Relaxed structures from a DFT study of these cases:
- an O vacancy with added 2 H near the interface of HfO2/SiO2 on Si0.75Ge0.25(001) strained to Si
- an O vacancy near the interface of HfO2/SiO2 on Si0.75Ge0.25(001) strained to Si

They can include metastable forms and reference structures, such as a clean host or a free molecule. Learned potentials proposed many of the starting structures, and made any amorphous part.

A periodic cell (Ge22H6Hf33O129Si100), relaxed in r2SCAN:
290
Lattice="10.8885 0 0 0 10.8885 0 1.0626 -0.3853 38.1647" pbc="T T T"
O 2.833 2.762 0.065
O 8.303 8.132 0.116
Si 4.038 3.86 0.233
Si 9.465 9.27 0.213
Si 1.585 1.748 0.331
Si 1.987 7.056 0.306
Si 4.054 9.386 0.28
Si 7.196 6.981 0.408
Si 7.491 1.801 0.495
Si 9.128 3.569 0.488
Ge 2.812 0.052 1.542
Si 0.231 8.134 1.505
Si 8.498 0.048 1.639
Si 5.662 2.768 1.612
Si 3.057 5.502 1.643
Ge 5.574 8.178 1.627
Ge 8.29 5.387 1.736
Ge 0.054 2.752 1.763
Si 4.278 1.369 2.939
Ge 1.543 4.207 2.996
Si 9.795 6.785 2.964
Si 1.505 9.517 2.973
Ge 7.004 9.609 2.969
Si 6.901 4.086 3.135
Si 4.323 6.803 3.109
Si 9.751 1.29 3.173
Ge 8.387 8.156 4.345
Si 5.596 0.034 4.371
Ge 2.913 2.729 4.354
Si 8.328 2.706 4.427
Si 0.187 5.501 4.434
Si 2.896 8.192 4.369
Si 5.633 5.465 4.512
Si 0.237 10.837 4.468
Si 1.568 1.36 5.797
Si 6.955 1.36 5.753
Si 4.237 4.098 5.781
Si 9.72 4.087 5.774
Si 1.55 6.846 5.755
Si 7.027 6.824 5.813
Si 4.27 9.54 5.765
Si 9.718 9.516 5.776
Ge 8.329 -0.004 7.141
Ge 5.586 2.707 7.14
Si 2.945 0.035 7.154
Si 11.077 2.719 7.156
Ge 2.883 5.468 7.163
Si 8.394 5.465 7.157
Ge 11.05 8.143 7.164
Si 5.643 8.183 7.155
Si 9.712 1.365 8.528
Ge 6.981 4.114 8.518
Si 4.305 6.808 8.532
Ge 1.55 9.564 8.53
Si 4.262 1.361 8.582
Si 1.521 4.085 8.551
Si 9.704 6.79 8.586
Si 6.981 9.523 8.564
Si 5.648 0.014 9.929
Si 11.014 -0.011 9.903
Ge 8.324 2.702 9.942
Si 2.923 2.774 9.915
Si 11.074 5.439 9.938
Si 5.618 5.45 9.928
Ge 2.953 8.171 9.929
Si 8.342 8.167 9.932
Si 1.518 1.375 11.149
Si 9.659 4.129 11.279
Si 1.571 6.787 11.291
Si 6.953 6.82 11.273
Si 4.333 9.548 11.295
Si 9.685 9.519 11.339
Si 6.959 1.339 11.374
Si 4.309 4.092 11.355
Ge 2.89 0.054 12.542
Ge 10.989 2.652 12.531
Si 11.107 8.134 12.646
Si 8.266 -0.063 12.741
Ge 8.291 5.482 12.709
Si 3.023 5.563 12.684
Ge 5.648 8.166 12.736
Si 5.646 2.717 12.791
Ge 1.598 4.051 13.793
Si 1.58 9.548 13.941
Si 9.709 1.254 14.018
Si 4.238 1.289 14.083
Si 9.637 6.953 14.077
Si 6.859 4.22 14.205
Si 4.322 6.839 14.232
Ge 7.047 9.431 14.339
Si 10.992 5.336 15.034
Si 2.535 2.427 15.21
Si 8.522 2.876 15.178
Si 3.276 8.71 15.339
Si 11.252 0.042 15.383
Si 5.065 10.367 15.373
Si 9.123 8.793 15.527
Si 6.074 6.026 15.63
O 1.334 1.42 15.677
O 9.923 3.998 15.779
H 10.562 3.361 16.155
H 0.764 5.811 16.28
O 8.162 2.206 16.638
O 2.978 3.244 16.562
H 5.285 -0.087 16.788
O 5.119 5.488 16.933
O 2.557 8.613 16.873
O 0.473 10.357 16.959
O 8.966 8.143 17.148
H 9.366 5.727 17.33
Si 1.427 9.345 17.775
Si 7.815 2.704 18.132
Si 2.599 3.324 18.113
O 6.453 3.552 18.067
O 9.933 5.911 18.104
O 1.038 3.934 18.247
Si 5.293 4.675 18.28
Si 9.824 7.679 18.397
O 11.338 8.188 18.448
O 9.21 3.484 18.604
O 2.667 1.856 18.757
O 3.808 4.183 18.786
Si 10.508 4.412 18.867
O 2.116 10.156 19.005
O 7.482 1.494 19.117
O 5.931 5.551 19.494
Si 2.12 0.711 19.742
O 9.057 7.752 19.825
O 0.594 1.2 20.071
O 6.678 10.08 20.158
Si 7.536 0.558 20.425
O 10.681 4.852 20.371
O 9.13 0.263 20.626
Si 6.389 5.184 20.997
O 2.98 0.619 21.098
Si 10.404 1.024 21.236
O 7.842 4.533 21.262
Si 9.219 8.012 21.432
Hf 6.004 8.808 21.483
O 5.297 4.153 21.647
O 6.401 6.667 21.687
O 7.07 1.239 21.805
O 3.269 5.767 21.847
O 10.392 8.973 21.768
O 10.066 2.444 22.03
Hf 9.714 4.472 22.041
O 4.156 8.242 22.059
O 7.869 8.588 22.229
O 9.336 6.596 22.262
O 1.558 7.701 22.34
O 2.853 3.161 22.375
Si 3.899 4.377 22.39
O 11.032 0.291 22.538
Si 3.025 7.195 22.553
O 5.417 10.282 22.752
Hf 3.167 1.053 23.007
O 11.308 4.826 23.315
Hf 0.711 9.244 23.32
Hf 7.589 6.653 23.514
O 2.596 9.963 23.475
Hf 6.594 0.865 23.703
O 4.926 1.979 23.77
O 1.589 1.822 23.923
O 3.851 4.619 24.043
O 6.489 5.024 24
O 8.879 4.865 24.102
Hf 10.446 1.541 24.157
O 8.425 1.996 24.156
O 3.363 7.222 24.226
O 5.895 7.631 24.218
Hf 4.454 9.206 24.304
Hf 1.856 3.838 24.361
O 11.472 7.836 24.844
Hf 10.442 6.041 24.915
O 10.648 10.603 24.92
O 8.744 7.455 24.965
O 6.231 10.165 25.066
O 3.728 0.354 25.227
Hf 7.513 3.611 25.189
Hf 5.055 5.937 25.168
O 11.006 3.092 25.439
O 1.394 5.492 25.643
O 6.606 1.684 25.716
Hf 4.563 2.209 25.914
O 2.733 3.012 26.075
O 5.604 4.021 26.102
Hf 2.173 7.325 26.192
O 3.732 8.785 26.206
O 6.713 6.277 26.499
O 3.773 6.032 26.684
O 8.612 9.769 26.697
O 9.799 5.994 26.782
Hf 6.827 -0.245 26.936
O 1.464 0.776 27.017
Hf 8.309 7.59 26.966
O 1.295 9.122 27.046
Hf 10.529 10.416 26.977
O 8.013 3.763 27.074
Hf 3.029 10.479 27.085
O 9.93 1.453 27.196
Hf 0.949 2.715 27.34
O 4.713 0.881 27.521
O 6.503 8.815 27.727
Hf 6.523 4.915 28.068
O 1.965 6.909 28.248
O 9.987 7.948 28.19
O 7.28 1.134 28.362
O 10.401 3.914 28.372
O 2.253 3.79 28.488
Hf 8.889 2.494 28.553
O 4.918 3.658 28.608
Hf 3.391 5.468 28.67
O 8.034 6.177 28.719
Hf 9.965 5.851 28.931
O 5.238 6.38 29.02
O 2.779 9.73 29.042
O 10.627 10.334 29.049
Hf 0.845 8.51 29.158
Hf 5.612 1.878 29.381
O 0.929 1.866 29.506
O 7.311 3.47 29.57
Hf 5.77 8.325 29.561
O 5.426 10.487 29.832
O 3.736 1.508 30.052
O 11.082 6.931 30.281
O 9.289 1.883 30.442
Hf 2.361 2.965 30.371
O 2.916 5.104 30.548
O 7.387 8.194 30.531
Hf 3.624 10.366 30.695
Hf 10.907 0.488 30.762
O 9.541 4.673 30.893
O 4.405 8.468 31.051
O 0.914 9.358 31.06
O 5.851 2.511 31.401
Hf 7.934 3.244 31.57
O 1.952 0.856 31.758
O 1.051 3.685 31.813
Si 10.574 4.502 32.118
Si 7.711 8.394 32.102
O 3.496 3.37 32.237
O 7.067 4.929 32.223
Hf 11.164 7.866 32.322
O 9.879 0.091 32.44
O 2.391 7.207 32.422
O 9.171 7.83 32.363
O 7.464 9.943 32.464
Hf 2.513 5.179 32.631
Si 4.831 2.597 32.679
O 7.798 1.694 32.779
O 11.233 5.808 32.789
O 6.494 7.585 32.913
O 3.208 9.832 32.859
O 4.265 1.104 33.027
Si 8.403 0.238 33.083
O 4.716 5.937 33.095
Hf 4.048 7.945 33.134
Si 2.748 0.471 33.152
O 9.738 3.582 33.203
Si 6.367 5.931 33.247
O 5.437 3.316 34.008
O 11.185 8.725 34.099
O 1.915 0.775 34.46
O 2.434 5.18 34.584
O 8.25 0.053 34.701
O 7.175 5.828 34.655
Si 9.963 3.425 34.874
O 3.405 7.59 34.978
O 11.494 2.877 35.193
O 8.768 2.495 35.399
O 9.627 4.907 35.405
O 9.246 7.461 35.388
O 3.475 2.536 35.465
Si 5.102 2.79 35.538
Si 10.742 8.132 35.531
Si 1.942 1.957 35.585
Si 8.478 6.051 35.617
Si 2.425 6.429 35.611
Si 7.789 1.227 35.714
O 6.176 1.552 35.656
O 11.805 6.961 35.867
O 5.436 3.782 36.785
O 10.806 9.201 36.776
O 1.843 1.266 37.04
O 2.825 5.85 37.074
O 7.862 5.969 37.112
O 8.113 0.762 37.212
H 5.766 9.573 37.233
H 10.679 3.612 37.327
O 4.003 7.901 37.963

A periodic cell (Ge22H6Hf33O129Si100), relaxed in r2SCAN:
290
Lattice="10.8885 0 0 0 10.8885 0 1.0626 -0.3853 38.1647" pbc="T T T"
O 2.84 2.761 0.062
O 8.31 8.129 0.115
Si 4.043 3.86 0.239
Si 9.47 9.269 0.221
Si 1.592 1.747 0.337
Si 1.992 7.057 0.313
Si 4.06 9.385 0.288
Si 7.202 6.98 0.416
Si 7.496 1.802 0.504
Si 9.134 3.57 0.496
Si 0.237 8.135 1.514
Si 8.504 0.048 1.648
Ge 2.819 0.052 1.55
Si 5.668 2.769 1.62
Ge 5.58 8.179 1.637
Ge 8.296 5.388 1.746
Si 3.061 5.502 1.651
Ge 0.062 2.753 1.769
Si 4.285 1.37 2.949
Ge 1.549 4.206 3.008
Si 9.802 6.787 2.975
Si 1.511 9.518 2.984
Ge 7.011 9.609 2.98
Si 6.907 4.087 3.147
Si 4.329 6.803 3.119
Si 9.759 1.292 3.182
Si 5.604 0.036 4.383
Ge 2.922 2.73 4.367
Si 8.337 2.708 4.439
Si 0.194 5.503 4.445
Si 2.904 8.193 4.381
Ge 8.395 8.158 4.357
Si 5.639 5.468 4.524
Si 0.245 10.839 4.48
Si 1.577 1.361 5.81
Si 6.966 1.361 5.765
Si 4.244 4.1 5.795
Si 9.726 4.093 5.79
Si 1.558 6.846 5.768
Si 7.035 6.827 5.827
Si 4.278 9.542 5.778
Si 9.726 9.519 5.789
Si 2.955 0.037 7.17
Ge 8.339 -0.002 7.159
Si 0.199 2.724 7.166
Ge 5.599 2.712 7.152
Ge 2.89 5.469 7.179
Si 8.399 5.472 7.178
Ge 11.057 8.143 7.177
Si 5.654 8.187 7.171
Si 9.723 1.373 8.538
Ge 6.986 4.118 8.542
Si 4.318 6.808 8.545
Ge 1.559 9.561 8.543
Si 4.28 1.364 8.593
Si 1.525 4.087 8.57
Si 9.71 6.798 8.608
Si 6.992 9.524 8.585
Si 5.665 0.022 9.949
Si 11.024 -0.005 9.909
Si 2.942 2.778 9.923
Ge 2.964 8.166 9.94
Ge 8.341 2.71 9.959
Si 11.071 5.438 9.96
Si 5.621 5.453 9.955
Si 8.353 8.175 9.966
Si 1.541 1.373 11.146
Si 9.66 4.132 11.318
Si 1.58 6.782 11.3
Si 6.965 6.813 11.304
Si 4.341 9.551 11.3
Si 6.982 1.35 11.395
Si 4.306 4.096 11.383
Si 9.696 9.549 11.363
Ge 11.028 2.651 12.529
Ge 2.901 0.052 12.55
Si 11.12 8.145 12.633
Si 2.987 5.537 12.721
Ge 5.656 8.177 12.743
Si 8.301 -0.016 12.792
Si 5.662 2.725 12.804
Ge 8.301 5.497 12.773
Ge 1.561 4.04 13.867
Si 1.591 9.537 13.943
Si 4.264 1.289 14.075
Si 9.774 1.308 14.059
Si 9.712 6.954 14.082
Si 4.306 6.845 14.217
Si 6.885 4.16 14.272
Ge 7.063 9.441 14.343
Si 10.91 5.255 15.136
Si 2.561 2.402 15.215
Si 8.724 3.004 15.259
Si 3.286 8.712 15.345
Si 11.285 0.03 15.398
Si 5.077 10.368 15.376
Si 9.134 8.785 15.503
Si 6.072 6.08 15.607
O 1.461 1.316 15.717
O 9.757 4.209 15.858
H 0.777 5.808 16.298
O 3.036 3.205 16.582
H 6.442 3.596 16.649
O 8.282 2.144 16.654
H 5.286 -0.077 16.793
O 2.575 8.609 16.885
O 5.08 5.57 16.965
O 11.348 10.322 16.975
O 8.971 8.111 17.12
H 9.543 5.594 17.197
O 6.441 3.523 17.65
Si 1.421 9.31 17.779
Si 7.907 2.65 18.108
Si 2.592 3.259 18.113
O 9.94 5.849 18.068
Si 5.23 4.683 18.245
O 1.061 3.882 18.288
Si 9.829 7.615 18.35
O 11.342 8.13 18.429
O 9.186 3.47 18.693
O 2.691 1.803 18.773
O 3.819 4.125 18.805
Si 10.527 4.397 18.85
O 2.091 10.109 19.037
O 7.284 1.662 19.185
O 6.121 5.24 19.453
Si 2.119 0.667 19.759
O 9.06 7.686 19.786
O 0.605 1.188 20.093
O 6.647 10.135 20.159
Si 7.477 0.625 20.437
O 10.682 4.859 20.354
O 9.087 0.381 20.526
Si 6.414 5.102 21.038
O 2.978 0.591 21.12
Si 10.379 1.042 21.226
O 7.855 4.49 21.389
Si 9.23 7.986 21.38
Hf 5.995 8.815 21.466
O 6.377 6.634 21.601
O 5.276 4.118 21.66
O 10.389 8.972 21.704
O 7.055 1.262 21.842
O 3.273 5.761 21.835
O 10.08 2.457 22.039
Hf 9.764 4.479 22.045
O 4.149 8.241 22.028
O 7.866 8.554 22.171
O 9.358 6.594 22.251
O 1.552 7.695 22.319
O 2.839 3.153 22.391
Si 3.882 4.371 22.402
O 10.936 0.27 22.538
Si 3.021 7.193 22.534
O 5.423 10.272 22.755
Hf 3.162 1.047 23.025
O 11.329 4.84 23.325
Hf 0.69 9.233 23.292
Hf 7.595 6.642 23.472
O 2.574 9.953 23.471
Hf 6.583 0.856 23.735
O 4.922 1.979 23.788
O 1.565 1.802 23.911
O 3.837 4.624 24.048
O 6.489 5.027 23.983
O 8.889 4.859 24.106
Hf 10.429 1.523 24.17
O 8.414 1.983 24.165
O 3.36 7.224 24.207
O 5.895 7.625 24.168
Hf 4.444 9.197 24.295
Hf 1.849 3.821 24.377
O 11.465 7.829 24.825
Hf 10.436 6.038 24.921
O 8.721 7.439 24.947
O 10.646 10.584 24.924
O 6.213 10.15 25.08
O 3.718 0.35 25.218
Hf 7.513 3.612 25.177
Hf 5.059 5.941 25.156
O 11.003 3.084 25.443
O 6.603 1.674 25.733
O 1.387 5.485 25.656
Hf 4.565 2.205 25.934
O 2.729 2.996 26.079
O 5.603 4.021 26.079
Hf 2.168 7.318 26.184
O 3.73 8.775 26.196
O 6.7 6.276 26.492
O 3.772 6.029 26.672
O 8.598 9.76 26.693
O 9.789 5.996 26.783
Hf 6.81 -0.258 26.951
O 1.455 0.766 27.015
Hf 8.299 7.584 26.96
O 1.288 9.11 27.039
Hf 10.518 10.403 26.98
O 8.007 3.758 27.065
Hf 3.017 10.466 27.079
O 9.921 1.442 27.193
Hf 0.941 2.703 27.35
O 4.71 0.852 27.52
O 6.498 8.798 27.733
Hf 6.516 4.905 28.058
O 1.965 6.906 28.243
O 9.979 7.948 28.188
O 7.277 1.122 28.37
O 10.392 3.91 28.37
O 2.249 3.783 28.487
Hf 8.881 2.488 28.551
O 4.919 3.626 28.573
Hf 3.38 5.464 28.662
O 8.022 6.175 28.712
Hf 9.953 5.847 28.933
O 5.231 6.361 29.016
O 2.772 9.724 29.036
O 10.624 10.329 29.05
Hf 0.84 8.503 29.158
Hf 5.61 1.867 29.388
O 0.928 1.862 29.502
O 7.306 3.469 29.566
Hf 5.765 8.306 29.567
O 5.422 10.474 29.832
O 3.733 1.5 30.051
O 11.078 6.924 30.275
O 9.289 1.882 30.438
Hf 2.36 2.96 30.374
O 2.923 5.094 30.544
O 7.381 8.182 30.537
Hf 3.618 10.356 30.693
Hf 10.905 0.484 30.763
O 9.538 4.672 30.892
O 4.395 8.457 31.047
O 0.915 9.353 31.059
O 5.846 2.513 31.399
Hf 7.932 3.244 31.571
O 1.95 0.852 31.757
O 1.048 3.684 31.807
Si 10.571 4.501 32.117
Si 7.709 8.388 32.108
O 3.492 3.364 32.24
O 7.066 4.928 32.226
Hf 11.164 7.864 32.329
O 9.876 0.088 32.438
O 2.39 7.203 32.423
O 9.171 7.826 32.363
O 7.463 9.939 32.465
Hf 2.512 5.176 32.634
Si 4.83 2.595 32.683
O 7.795 1.689 32.771
O 11.232 5.806 32.786
O 6.491 7.582 32.92
O 3.208 9.829 32.856
O 4.267 1.099 33.024
Si 8.4 0.235 33.085
O 4.715 5.933 33.097
Hf 4.047 7.94 33.141
Si 2.749 0.469 33.153
O 9.737 3.579 33.201
Si 6.366 5.927 33.254
O 5.438 3.313 34.009
O 11.183 8.723 34.102
O 1.917 0.772 34.461
O 2.434 5.18 34.584
O 8.248 0.054 34.702
O 7.176 5.824 34.66
Si 9.965 3.423 34.876
O 3.403 7.588 34.979
O 11.495 2.874 35.19
O 8.767 2.494 35.394
O 9.628 4.906 35.402
O 9.245 7.459 35.388
O 3.476 2.535 35.462
Si 5.103 2.789 35.544
Si 10.741 8.131 35.537
Si 1.944 1.955 35.589
Si 8.479 6.049 35.624
Si 2.424 6.427 35.618
Si 7.79 1.227 35.721
O 6.178 1.55 35.657
O 11.802 6.957 35.864
O 5.439 3.783 36.787
O 10.809 9.199 36.779
O 1.848 1.264 37.043
O 2.825 5.852 37.078
O 7.867 5.966 37.119
O 8.119 0.765 37.216
H 5.771 9.572 37.24
H 10.678 3.61 37.331
O 4.011 7.899 37.966

A periodic cell (Ge22H6Hf33O129Si100, charge +2), relaxed in HSE06:
290
Lattice="10.8885 0 0 0 10.8885 0 1.0626 -0.3853 38.1647" pbc="T T T"
O 2.821 2.76 0.121
Si 4.029 3.85 0.236
O 8.289 8.136 0.173
Si 9.458 9.261 0.218
Si 1.576 1.739 0.334
Si 1.976 7.054 0.3
Si 4.04 9.388 0.279
Si 7.185 6.977 0.409
Si 7.478 1.794 0.501
Si 9.109 3.559 0.499
Ge 2.802 0.05 1.549
Si 0.22 8.125 1.51
Si 8.491 0.043 1.641
Si 5.652 2.764 1.621
Si 3.048 5.5 1.64
Ge 5.556 8.171 1.625
Ge 8.274 5.379 1.742
Ge 10.924 2.741 1.764
Si 4.266 1.365 2.939
Ge 1.525 4.207 2.985
Si 9.781 6.778 2.962
Si 1.491 9.514 2.97
Ge 6.985 9.607 2.96
Si 6.885 4.083 3.139
Si 4.308 6.799 3.11
Si 9.737 1.284 3.177
Ge 2.894 2.728 4.342
Ge 8.364 8.147 4.333
Si 5.579 0.029 4.366
Si 8.315 2.704 4.419
Si 0.168 5.493 4.428
Si 2.881 8.192 4.361
Si 5.62 5.466 4.512
Si 0.228 10.833 4.465
Si 6.94 1.356 5.735
Si 1.532 6.844 5.737
Si 1.554 1.361 5.794
Si 4.219 4.097 5.764
Si 9.7 4.084 5.768
Si 7.008 6.824 5.82
Si 4.25 9.539 5.758
Si 9.703 9.508 5.753
Si 2.93 0.034 7.149
Ge 8.318 -0.011 7.111
Ge 5.568 2.704 7.115
Si 11.059 2.722 7.146
Ge 2.868 5.471 7.138
Ge 11.027 8.136 7.142
Si 8.377 5.459 7.155
Si 5.615 8.186 7.155
Si 9.696 1.351 8.5
Si 1.507 4.097 8.526
Ge 6.951 4.105 8.509
Si 4.268 6.808 8.525
Si 6.968 9.531 8.541
Ge 1.523 9.557 8.511
Si 4.252 1.366 8.565
Si 9.691 6.787 8.576
Si 5.65 0.028 9.908
Si 10.993 -0.014 9.884
Ge 8.302 2.672 9.912
Si 2.903 2.784 9.877
Si 5.579 5.446 9.91
Si 11.074 5.45 9.925
Ge 2.9 8.16 9.929
Si 8.317 8.166 9.906
Si 1.512 1.377 11.099
Si 9.669 4.093 11.208
Si 6.928 6.814 11.235
Si 4.308 9.566 11.234
Si 4.256 4.106 11.335
Si 1.519 6.799 11.339
Si 9.65 9.515 11.313
Si 6.947 1.337 11.387
Ge 2.912 0.096 12.484
Ge 11.004 2.651 12.487
Ge 8.288 5.436 12.603
Si 8.287 -0.067 12.749
Si 5.595 2.73 12.75
Si 2.958 5.535 12.708
Ge 5.589 8.159 12.67
Si 11.037 8.18 12.683
Ge 1.533 4.036 13.836
Si 1.601 9.592 13.865
Si 9.733 1.274 13.986
Si 9.639 6.81 14.038
Si 4.236 1.316 14.06
Si 6.926 4.145 14.116
Si 4.231 6.911 14.205
Ge 6.927 9.485 14.269
Si 10.903 5.223 15.149
Si 2.603 2.492 15.224
Si 8.54 2.832 15.196
Si 0.505 0.194 15.269
Si 6.012 5.937 15.422
Si 7.883 7.567 15.408
Si 3.198 8.761 15.354
Si 4.996 10.4 15.383
O 1.5 1.403 15.739
O 9.741 4.029 15.803
H 0.674 5.766 16.346
O 3.064 3.319 16.537
O 8.139 2.14 16.616
O 11.1 10.279 16.669
H 5.302 -0.075 16.783
H 9.719 3.903 16.792
O 2.389 8.677 16.814
O 5.456 5.675 16.937
O 8.564 7.89 17.265
H 7.972 8.54 17.672
Si 1.208 9.435 17.653
O 6.579 3.614 17.999
Si 7.904 2.711 18.125
Si 2.687 3.429 18.105
O 10.096 5.912 18.203
O 1.172 4.069 18.255
Si 5.462 4.757 18.268
O 11.087 8.329 18.297
O 9.367 3.498 18.366
Si 9.772 7.453 18.48
O 3.95 4.301 18.654
O 2.734 1.97 18.762
O 1.892 10.35 18.784
Si 10.61 4.496 18.876
O 7.55 1.552 19.146
O 6.056 5.602 19.492
Si 2.079 0.815 19.686
O 8.985 7.739 19.853
O 0.591 1.355 20.062
O 6.742 10.067 20.108
Si 7.589 0.544 20.428
O 10.701 4.664 20.43
O 9.188 0.271 20.582
O 2.949 0.574 21.005
Si 6.433 5.198 21.025
Si 10.432 1.048 21.239
O 7.858 4.494 21.242
Si 9.199 7.999 21.473
Hf 6.013 8.819 21.493
O 5.294 4.186 21.597
O 6.452 6.675 21.703
O 7.11 1.187 21.806
O 3.243 5.751 21.824
O 10.391 8.942 21.765
O 4.176 8.194 21.886
O 10.047 2.411 22.089
Hf 9.701 4.444 22.098
O 2.889 3.136 22.318
O 9.317 6.572 22.264
O 1.588 7.722 22.287
O 7.875 8.6 22.265
Si 3.898 4.376 22.362
O 11.086 0.276 22.495
Si 3.052 7.206 22.497
O 5.411 10.264 22.753
Hf 3.168 1.039 22.938
O 11.302 4.813 23.331
Hf 0.742 9.231 23.299
O 2.639 9.952 23.431
Hf 7.59 6.672 23.563
Hf 6.609 0.847 23.717
O 4.914 1.929 23.745
O 1.616 1.817 23.884
O 3.852 4.611 24.01
O 6.494 5.025 23.984
O 8.878 4.866 24.128
Hf 10.468 1.53 24.152
O 8.431 1.985 24.174
O 3.395 7.249 24.168
O 5.894 7.639 24.22
Hf 1.867 3.829 24.363
Hf 4.456 9.23 24.355
O 11.504 7.823 24.82
Hf 10.453 6.037 24.931
O 10.673 10.595 24.901
O 8.778 7.458 24.981
O 6.25 10.165 25.07
O 3.735 0.314 25.241
Hf 7.504 3.606 25.2
Hf 5.053 5.92 25.155
O 11.031 3.061 25.428
O 1.406 5.483 25.635
O 6.595 1.681 25.699
Hf 4.554 2.181 25.891
O 2.736 3.003 26.062
O 5.592 4.006 26.079
Hf 2.179 7.316 26.198
O 3.73 8.772 26.222
O 6.73 6.256 26.475
O 3.776 6.031 26.67
O 8.627 9.768 26.702
O 9.819 5.991 26.795
Hf 6.844 -0.255 26.951
O 1.476 0.769 27.021
Hf 8.323 7.583 26.984
O 1.298 9.114 27.049
Hf 10.545 10.424 26.973
O 8.001 3.751 27.081
Hf 3.028 10.467 27.115
O 9.944 1.454 27.202
Hf 0.952 2.705 27.351
O 4.711 0.889 27.517
O 6.531 8.805 27.733
Hf 6.531 4.919 28.071
O 1.968 6.899 28.239
O 9.987 7.929 28.209
O 7.279 1.135 28.356
O 10.402 3.906 28.374
O 2.263 3.774 28.489
Hf 8.891 2.489 28.559
O 4.93 3.672 28.616
Hf 3.398 5.457 28.668
O 8.038 6.175 28.714
Hf 9.971 5.843 28.942
O 5.236 6.386 29.007
O 10.639 10.324 29.037
O 2.777 9.72 29.06
Hf 0.845 8.501 29.16
Hf 5.613 1.885 29.376
O 0.932 1.859 29.515
O 7.315 3.463 29.575
Hf 5.783 8.323 29.57
O 5.425 10.472 29.805
O 3.749 1.504 30.061
O 11.09 6.919 30.285
O 9.282 1.866 30.44
Hf 2.364 2.957 30.377
O 2.914 5.091 30.542
O 7.394 8.197 30.546
Hf 3.641 10.365 30.702
Hf 10.905 0.475 30.76
O 9.552 4.649 30.916
O 4.428 8.476 31.067
O 0.891 9.348 31.06
O 5.863 2.493 31.409
Hf 7.939 3.232 31.576
O 1.956 0.84 31.759
O 1.068 3.68 31.825
Si 10.59 4.488 32.134
Si 7.723 8.392 32.114
O 3.513 3.372 32.23
O 7.076 4.913 32.248
Hf 11.166 7.853 32.324
O 9.886 0.089 32.445
O 2.406 7.204 32.429
O 9.179 7.826 32.373
O 7.475 9.937 32.485
Hf 2.527 5.178 32.627
Si 4.835 2.587 32.677
O 7.816 1.692 32.798
O 11.249 5.799 32.789
O 6.51 7.578 32.924
O 3.217 9.829 32.862
O 4.259 1.103 33.03
Si 8.416 0.233 33.092
O 4.733 5.941 33.108
Hf 4.062 7.942 33.139
Si 2.748 0.463 33.153
O 9.769 3.574 33.231
Si 6.381 5.928 33.256
O 5.428 3.298 34.017
O 11.19 8.704 34.112
O 1.919 0.773 34.462
O 2.441 5.184 34.585
O 8.264 0.048 34.713
O 7.185 5.827 34.669
Si 9.978 3.414 34.892
O 3.422 7.59 34.99
O 11.504 2.869 35.237
O 8.793 2.48 35.428
O 9.627 4.887 35.437
O 9.263 7.442 35.421
O 3.483 2.511 35.5
Si 5.106 2.769 35.54
Si 10.756 8.117 35.539
Si 1.949 1.941 35.593
Si 8.486 6.039 35.625
Si 2.441 6.431 35.606
Si 7.801 1.221 35.717
O 6.191 1.547 35.668
O 11.828 6.967 35.899
O 5.43 3.753 36.803
O 10.801 9.184 36.795
O 1.851 1.243 37.051
O 2.838 5.849 37.078
O 7.863 5.967 37.123
O 8.102 0.761 37.227
H 5.755 9.576 37.24
H 10.669 3.612 37.349
O 3.976 7.917 37.992
